Relaxed crystal structures

Ba2ZrTiO6 (Amm2), relaxed in r2SCAN:
{"group": "Amm2", "cell": {"a": 8.11, "b": 5.874, "c": 5.911}, "sites": [["Ba", "4c", 0.2418, 0, 0.5], ["Ti", "2a", 0, 0, 0.0241], ["Zr", "2b", 0.5, 0, -0.0086], ["O", "4c", 0.2385, 0, 0.9783], ["O", "4d", 0, 0.2382, 0.226], ["O", "4e", 0.5, 0.2497, 0.2384]]}

Ba3Ti3O6(BO3)2 (Pmn21), no spin, relaxed in r2SCAN:
{"group": "Pmn2_1", "cell": {"a": 15.133, "b": 3.903, "c": 8.755}, "sites": [["Ba", "2a", 0, 0.4986, 0.5982], ["Ba", "4b", 0.2005, 0.5092, 0.1997], ["Ti", "2a", 0, 0.0237, 0.235], ["Ti", "4b", 0.118, 0.0178, 0.8813], ["B", "4b", 0.3332, 0.0051, -0.001], ["O", "2a", 0, -0.0138, 0.8114], ["O", "4b", 0.0937, -0.0071, 0.0926], ["O", "2a", 0, 0.478, 0.2617], ["O", "4b", 0.1315, 0.4722, 0.8672], ["O", "4b", 0.0919, -0.0246, 0.412], ["O", "4b", 0.2527, -0.0354, 0.9305], ["O", "4b", 0.1611, -0.0285, 0.6545]]}
